Relaxed structures from a DFT study of an O vacancy near the interface of Al2O3 on 4H-SiC(0001)

They can include metastable forms and reference structures, such as a clean host or a free molecule. Learned potentials proposed many of the starting structures, and made any amorphous part.

A periodic cell (Al100C150H8O161Si150), relaxed in HSE06:
569
Lattice="10.6706 11.0892 0 -11.5242 11.0892 0 0.2194 0.2714 24.2736" pbc="T T T"
C -3.36 11.877 0.127
C 7.74 11.882 0.132
C -0.785 3.075 0.226
C -3.797 3.74 0.221
C -4.624 6.649 0.23
C 0.427 8.202 0.199
C -5.524 9.619 0.186
C 5.581 9.629 0.218
C -1.213 14.165 0.225
C -4.227 14.825 0.22
C -7.255 15.519 0.185
C 3.842 15.52 0.182
C -5.065 17.743 0.207
C -0.006 19.291 0.211
C 0.041 0.077 0.291
C -7.681 7.509 0.28
C 3.443 7.511 0.272
C -2.431 8.904 0.258
C -8.524 10.47 0.274
C 2.58 10.47 0.264
C -0.38 11.173 0.291
C -6.363 12.598 0.324
C 4.738 12.602 0.325
C -2.865 19.986 0.255
C 2.203 2.327 0.372
C 1.279 5.228 0.365
C -1.649 5.971 0.43
C 1.775 13.419 0.373
C 0.848 16.32 0.368
C -2.079 17.061 0.429
Si -2.502 2.516 0.801
Si -6.371 6.184 0.772
Si 4.733 6.18 0.781
Si 1.7 7.01 0.847
Si -4.215 8.393 0.798
Si 6.882 8.384 0.803
Si -5.051 11.346 0.81
Si 6.052 11.358 0.822
Si -2.933 13.603 0.796
Si 0.447 1.83 0.881
Si -3.378 5.443 0.909
Si -7.189 9.202 0.906
Si 3.91 9.207 0.916
Si -10.236 9.889 0.889
Si 0.864 9.892 0.88
Si -2.108 10.673 0.857
Si 8.987 10.668 0.86
Si 0.019 12.924 0.886
Si -5.928 14.35 0.852
Si 5.168 14.355 0.852
Si -3.813 16.536 0.886
Si 1.262 18.099 0.87
Si 2.623 4.046 1.002
Si -1.192 7.692 0.988
Si -8.047 12.152 0.988
Si 3.052 12.154 0.984
Si 2.194 15.138 1.003
Si -1.624 18.779 0.993
Si -0.401 4.734 1.056
Si -0.833 15.824 1.058
C -2.506 2.517 2.73
C -6.371 6.219 2.709
C 4.728 6.217 2.713
C -4.199 8.432 2.717
C 6.897 8.429 2.72
C -5.064 11.379 2.728
C 6.035 11.383 2.735
C -2.934 13.604 2.727
C 0.481 1.795 2.776
C 2.608 4.018 2.849
C -3.373 5.465 2.793
C 1.749 6.963 2.761
C -1.221 7.7 2.842
C -7.216 9.199 2.78
C 3.882 9.2 2.784
C -10.192 9.918 2.78
C 0.908 9.919 2.773
C -2.082 10.662 2.756
C 9.012 10.658 2.757
C -8.061 12.14 2.831
C 3.037 12.141 2.828
C 0.055 12.887 2.779
C -5.931 14.351 2.756
C 5.167 14.354 2.756
C 2.18 15.109 2.849
C -3.804 16.556 2.782
C 1.314 18.051 2.776
C -1.652 18.788 2.847
C -0.387 4.735 2.885
C -0.816 15.825 2.887
Si -1.237 1.295 3.394
Si -2.108 4.23 3.435
Si -5.088 4.992 3.391
Si 3.039 5.752 3.414
Si -2.943 7.198 3.407
Si -5.92 7.942 3.36
Si 5.178 7.94 3.362
Si -8.919 8.685 3.413
Si 2.179 8.685 3.41
Si -0.804 9.436 3.415
Si -3.788 10.156 3.378
Si 7.308 10.154 3.381
Si -6.761 10.904 3.415
Si 4.336 10.907 3.417
Si -9.777 11.64 3.419
Si 1.321 11.641 3.417
Si -1.664 12.387 3.394
Si -4.64 13.11 3.367
Si 6.458 13.114 3.371
Si -7.62 13.872 3.436
Si 3.477 13.873 3.435
Si -2.54 15.319 3.429
Si -5.512 16.078 3.389
Si 2.611 16.843 3.417
Si -3.373 18.284 3.409
Si -1.233 20.522 3.42
Si 0.902 3.503 3.46
Si 0.058 6.473 3.455
Si 0.474 14.595 3.462
Si -0.375 17.561 3.463
C -1.233 1.296 5.294
C 0.907 3.504 5.334
C -2.095 4.241 5.319
C 3.039 5.738 5.307
C 0.056 6.468 5.331
C -2.943 7.206 5.298
C -5.925 7.944 5.27
C 5.172 7.944 5.271
C -8.914 8.682 5.306
C 2.184 8.682 5.302
C -0.802 9.435 5.303
C -3.791 10.158 5.278
C 7.305 10.157 5.28
C -6.775 10.902 5.301
C 4.322 10.903 5.302
C -9.77 11.64 5.307
C 1.328 11.64 5.305
C -1.659 12.386 5.294
C -4.647 13.114 5.275
C 6.451 13.116 5.277
C -7.627 13.862 5.318
C 3.47 13.863 5.317
C 0.48 14.594 5.336
C -2.524 15.33 5.316
C -5.508 16.081 5.287
C 5.588 16.082 5.288
C 2.613 16.827 5.309
C -0.374 17.557 5.337
C -3.371 18.294 5.3
C -1.231 20.523 5.306
Si 0.475 1.778 5.936
Si 2.616 4.008 5.936
Si -0.381 4.739 5.942
Si -3.373 5.483 5.923
Si -6.351 6.227 5.924
Si 4.746 6.226 5.923
Si 1.761 6.96 5.944
Si -1.234 7.707 5.924
Si -4.223 8.438 5.916
Si 6.874 8.437 5.918
Si -7.203 9.175 5.922
Si 3.894 9.175 5.921
Si 0.905 9.914 5.929
Si -2.089 10.661 5.917
Si 9.007 10.66 5.919
Si -5.068 11.39 5.912
Si 6.029 11.39 5.914
Si -8.059 12.133 5.925
Si 3.038 12.134 5.925
Si 0.048 12.868 5.936
Si -2.949 13.607 5.925
Si 8.149 13.608 5.927
Si -5.915 14.355 5.918
Si 5.181 14.357 5.92
Si 2.189 15.098 5.938
Si -0.81 15.827 5.944
Si -3.801 16.571 5.924
Si 1.333 18.05 5.946
Si -1.663 18.795 5.928
Si 0.478 21.003 5.931
C 0.481 1.777 7.819
C 2.616 4.004 7.821
C -0.38 4.738 7.824
C -3.362 5.489 7.804
C 4.748 6.226 7.811
C 1.76 6.951 7.826
C -1.232 7.709 7.801
C -4.226 8.439 7.804
C 6.87 8.438 7.804
C -7.208 9.177 7.816
C 3.889 9.177 7.815
C 0.91 9.906 7.813
C -2.09 10.661 7.801
C 9.006 10.662 7.803
C -5.077 11.387 7.798
C 6.019 11.387 7.799
C -8.059 12.135 7.807
C 3.038 12.135 7.807
C 0.054 12.866 7.819
C -2.952 13.609 7.813
C 8.145 13.609 7.814
C -5.911 14.36 7.805
C 5.185 14.361 7.806
C 2.189 15.094 7.823
C -0.807 15.826 7.825
C -3.789 16.578 7.805
C 4.321 17.316 7.813
C 1.332 18.041 7.829
C -1.66 18.798 7.804
C 0.483 20.995 7.814
Si -0.814 3.004 8.434
Si -1.658 5.989 8.441
Si 0.474 8.179 8.448
Si -2.52 8.934 8.435
Si 8.576 8.934 8.437
Si 2.611 10.416 8.45
Si -0.374 11.134 8.432
Si -3.383 11.88 8.438
Si 7.713 11.881 8.438
Si -6.347 12.631 8.421
Si 4.75 12.632 8.423
Si -9.331 13.367 8.445
Si 1.766 13.368 8.446
Si -1.241 14.093 8.434
Si -7.196 15.587 8.437
Si 3.901 15.588 8.439
Si -2.085 17.078 8.443
Si -0.801 22.223 8.433
Si 1.33 5.226 8.458
Si -4.638 6.713 8.452
Si 3.465 7.452 8.452
Si -5.501 9.665 8.457
Si 5.596 9.665 8.457
Si -8.487 10.415 8.451
Si -4.21 14.869 8.454
Si 6.887 14.87 8.454
Si 0.902 16.315 8.461
Si -5.065 17.801 8.452
Si 3.038 18.542 8.454
Si 0.047 19.269 8.45
C -0.827 2.989 10.312
C -1.641 6.006 10.312
C -4.632 6.709 10.336
C 3.455 7.447 10.348
C 0.483 8.166 10.341
C -2.525 8.942 10.312
C 8.571 8.942 10.313
C -0.369 11.119 10.313
C -3.406 11.874 10.333
C 7.69 11.875 10.334
C -6.347 12.645 10.293
C 4.75 12.645 10.294
C -1.253 14.078 10.312
C -7.194 15.58 10.331
C 3.903 15.581 10.333
C -2.068 17.095 10.314
C -5.06 17.797 10.335
C 0.055 19.256 10.343
C -0.797 22.209 10.315
C 1.328 5.208 10.364
C -5.512 9.659 10.362
C 5.584 9.658 10.362
C -8.488 10.429 10.355
C 2.609 10.429 10.355
C -9.325 13.373 10.354
C 1.772 13.374 10.356
C -4.199 14.892 10.369
C 6.897 14.893 10.369
C 0.9 16.297 10.367
C 3.028 18.537 10.351
Si 0.474 1.765 10.895
Si 2.628 4.007 10.943
Si -0.411 4.728 10.937
Si 4.763 6.224 10.938
Si 0.907 9.884 10.947
Si -2.098 10.659 10.902
Si 8.997 10.659 10.902
Si 0.048 12.854 10.896
Si -2.968 13.595 10.895
Si 8.128 13.596 10.895
Si -5.898 14.359 10.915
Si 5.198 14.36 10.917
Si 2.201 15.097 10.946
Si -0.839 15.816 10.939
Si 4.337 17.314 10.94
Si 0.48 20.974 10.95
Si -3.311 5.55 11.031
Si 1.753 6.923 10.963
Si -1.24 7.727 10.955
Si -4.222 8.426 10.993
Si 6.873 8.425 10.993
Si -7.22 9.171 10.954
Si 3.875 9.169 10.953
Si -5.121 11.387 10.975
Si 5.975 11.386 10.976
Si -8.034 12.16 10.955
Si 3.063 12.16 10.957
Si -3.739 16.639 11.031
Si 1.325 18.014 10.966
Si -1.668 18.817 10.957
H 0.499 1.718 12.37
H 4.732 6.196 12.428
H 0.071 12.807 12.371
H 4.309 17.285 12.43
O -0.527 4.661 12.518
O -2.016 10.737 12.536
O 9.075 10.739 12.535
O -0.957 15.744 12.52
O 2.79 4.022 12.624
O 1.838 6.877 12.625
O -1.348 7.904 12.607
O -4.182 8.294 12.591
O 6.91 8.294 12.59
O -7.341 9.265 12.605
O 3.748 9.261 12.606
O 0.888 9.682 12.591
O -5.346 11.442 12.606
O 5.745 11.435 12.605
O -7.886 12.254 12.632
O 3.209 12.254 12.635
O -3.081 13.532 12.558
O 8.012 13.537 12.557
O -5.903 14.285 12.587
O 5.193 14.286 12.59
O 2.362 15.113 12.627
O 1.409 17.969 12.628
O -1.778 18.994 12.609
O 0.462 20.775 12.593
O -3.101 5.723 12.658
O -3.533 16.814 12.657
Al -2.981 7.433 13.548
Al -6.851 10.836 13.472
Al 4.243 10.834 13.472
Al -7.486 14.004 13.546
Al -3.414 18.519 13.548
Al 3.609 14.006 13.551
Al -1.73 4.091 13.661
Al 2.019 8.49 13.665
Al -0.926 9.436 13.68
Al -1.955 12.126 13.75
Al 9.137 12.132 13.746
Al -4.612 13.447 13.745
Al 6.484 13.458 13.749
Al -2.156 15.171 13.665
Al 1.584 19.581 13.669
Al -1.365 20.527 13.683
Al 2.558 5.418 13.928
Al 2.127 16.508 13.934
O -0.766 2.611 14.133
O -1.189 13.694 14.14
O -0.619 11.112 14.413
O 10.468 11.115 14.412
O -3.351 3.777 14.583
O -2.39 8.907 14.612
O -8.378 10.137 14.597
O 2.722 10.138 14.599
O -3.563 12.113 14.599
O 7.53 12.122 14.596
O -6.38 13.046 14.631
O 4.718 13.053 14.638
O -3.777 14.858 14.58
O -2.826 19.994 14.612
O 3.939 4.393 14.725
O 2.88 7.081 14.72
O 3.508 15.484 14.732
O 2.446 18.171 14.726
O 0.486 8.782 14.771
O 0.052 19.879 14.774
Al -10.017 11.029 14.876
Al 1.088 11.031 14.883
O -9.508 12.743 14.89
O 1.595 12.745 14.9
O 1.273 4.54 14.954
O 0.843 15.629 14.96
Al 0.708 2.789 15.058
O -1.319 5.21 15.054
O -5.954 10.48 15.142
O 5.142 10.484 15.14
Al 0.283 13.878 15.067
O -1.749 16.292 15.056
O -3.452 6.823 15.238
O -3.883 17.905 15.236
Al -3.126 5.141 15.716
Al -3.559 16.223 15.718
Al -4.412 11.185 15.781
Al 6.684 11.189 15.774
Al 0.152 5.48 15.977
Al -0.282 16.569 15.981
Al -7.284 9.619 16.064
Al 3.82 9.618 16.069
Al -2.936 8.387 16.218
Al -6.783 12.461 16.237
Al 4.312 12.46 16.242
Al -3.37 19.471 16.218
Al -7.08 15.474 16.412
Al 4.01 15.476 16.42
Al 2.845 7.16 16.477
Al 2.406 18.252 16.483
O -0.141 2.394 16.638
O 0.978 6.89 16.61
Al 0.384 8.618 16.596
O -10.521 10.673 16.629
O 0.586 10.664 16.633
O -0.56 13.478 16.648
O 0.54 17.982 16.613
Al -0.056 19.711 16.602
O -6.575 8.011 16.827
O 4.53 8.008 16.822
O -8.795 8.883 16.85
O -5.295 15.459 16.752
O 5.795 15.463 16.762
O 2.313 8.878 16.853
O -3.726 10.015 16.896
O 7.37 10.021 16.886
O -5.126 12.47 16.89
O 5.973 12.473 16.893
O -7.632 11.122 17.026
O 3.472 11.117 17.037
O -7.477 13.857 17.13
O 3.619 13.855 17.14
O -1.38 8.466 17.152
O -1.818 19.552 17.153
O -2.21 5.069 17.317
O 3.254 5.531 17.26
O -2.637 16.155 17.319
O 2.818 16.623 17.268
Al 0.231 0.948 17.567
O 0.352 4.707 17.637
Al -0.185 12.029 17.571
O -0.08 15.795 17.64
O -3.805 7.455 17.715
Al -4.675 14.033 17.692
Al 6.418 14.039 17.696
O -4.234 18.541 17.71
Al -1.058 3.572 17.752
Al -1.487 14.658 17.758
Al -9.181 10.442 17.859
Al 1.922 10.429 17.875
O -2.993 13.713 18.085
O 8.101 13.725 18.092
Al -5.472 7.783 18.203
Al 5.627 7.779 18.205
Al 1.887 5.164 18.414
Al -2.467 6.472 18.362
O -9.683 12.185 18.387
O 1.422 12.173 18.392
Al 1.449 16.255 18.422
Al -2.9 17.558 18.366
O 9.65 11.237 18.542
O 0.6 9.051 18.641
O -1.429 11.228 18.551
Al -8.244 13.195 18.575
Al 2.849 13.194 18.584
O 0.147 20.15 18.633
Al -3.96 10.306 18.686
Al 7.13 10.325 18.668
O -5.542 9.479 18.896
O 5.557 9.485 18.877
Al -1.182 9.05 18.973
Al -1.635 20.151 18.979
O -0.466 2.621 19.234
O 2.376 3.549 19.204
O -0.898 13.712 19.246
O 1.943 14.639 19.209
O -8.401 9.99 19.349
O -1.283 7.229 19.418
O 2.712 9.979 19.368
Al -2.375 12.547 19.399
Al 8.72 12.557 19.4
O -5.37 14.539 19.35
O 5.728 14.55 19.364
O -1.743 18.335 19.438
O -5.744 6.461 19.516
O 5.366 6.46 19.514
O -4.145 11.895 19.546
O 6.939 11.91 19.548
O -6.925 12.27 19.483
O 4.171 12.268 19.495
O -2.879 9.313 19.622
O 8.189 9.328 19.613
O 1.707 6.433 19.685
Al -6.789 10.46 19.678
Al 4.326 10.459 19.674
O 1.253 17.523 19.691
O -2.976 5.512 19.767
Al 1.821 8.387 19.839
O -3.406 16.585 19.766
Al 1.35 19.508 19.84
Al -4.633 5.117 19.95
Al -5.063 16.192 19.949
Al 1.009 2.833 20.118
Al 0.575 13.934 20.127
Al -5.612 13.141 20.459
Al 5.49 13.139 20.458
O -7.722 8.125 20.612
O 3.452 8.114 20.607
Al -1.68 6.288 20.926
Al -2.163 17.395 20.948
O -0.858 9.687 20.997
O -1.329 20.786 20.978
Al 4.451 6.849 21.115
Al -6.678 6.887 21.065
O -10.016 12.455 21.061
O 1.082 12.461 21.054
O 0.663 4.171 21.197
O -1.916 12.239 21.207
O 9.186 12.258 21.204
O 0.238 15.272 21.204
Al 1.491 5.797 21.428
Al -2.573 9.193 21.422
Al 8.494 9.192 21.413
O -6.594 10.32 21.444
O 4.554 10.29 21.438
Al 1.05 16.908 21.433
O 1.414 9.003 21.537
Al -0.38 11.362 21.507
Al 10.716 11.353 21.498
O 0.936 20.159 21.527
O 3.382 5.448 21.611
O -7.109 13.637 21.61
O 3.987 13.643 21.615
O 2.984 16.561 21.61
O -0.092 6.828 21.733
O -2.822 7.403 21.712
O -0.553 17.937 21.743
O -3.381 18.508 21.67
O -4.66 5.15 21.786
O -4.327 13.426 21.794
O 6.772 13.434 21.796
O -5.118 16.188 21.774
O -5.377 7.873 21.859
O -1.865 4.695 22.02
Al -8.078 9.324 22.047
Al 3.064 9.313 22.029
O -3.836 10.356 21.972
O 7.264 10.379 21.982
O -2.301 15.798 22.026
Al -8.539 12.529 22.135
Al 2.548 12.534 22.137
Al -3.279 12.033 22.384
Al 7.834 12.049 22.39
Al -3.452 3.962 22.529
Al -0.012 8.521 22.515
Al -5.352 9.591 22.494
Al 5.764 9.616 22.547
Al -3.889 15.062 22.528
Al -4.848 17.965 22.505
Al -0.456 19.622 22.53
Al -4.216 6.788 22.574
Al -7.578 15.15 22.623
Al 3.505 15.156 22.624
Al -0.273 4.219 22.742
Al -0.708 15.321 22.743
O -8.35 10.959 23.047
O 2.775 10.951 23.03
O -7.568 8.055 23.142
O 3.689 8.082 23.125
O -1.746 9.144 23.136
O -2.194 20.188 23.129
O 2.611 2.811 23.193
O 1.211 5.261 23.23
O -11.168 11.393 23.152
O -0.024 11.438 23.153
O 2.176 13.906 23.193
O 0.783 16.366 23.229
H -6.166 12.865 23.504
H 4.936 12.868 23.505
H -1.38 6.29 23.616
H -1.806 17.386 23.615
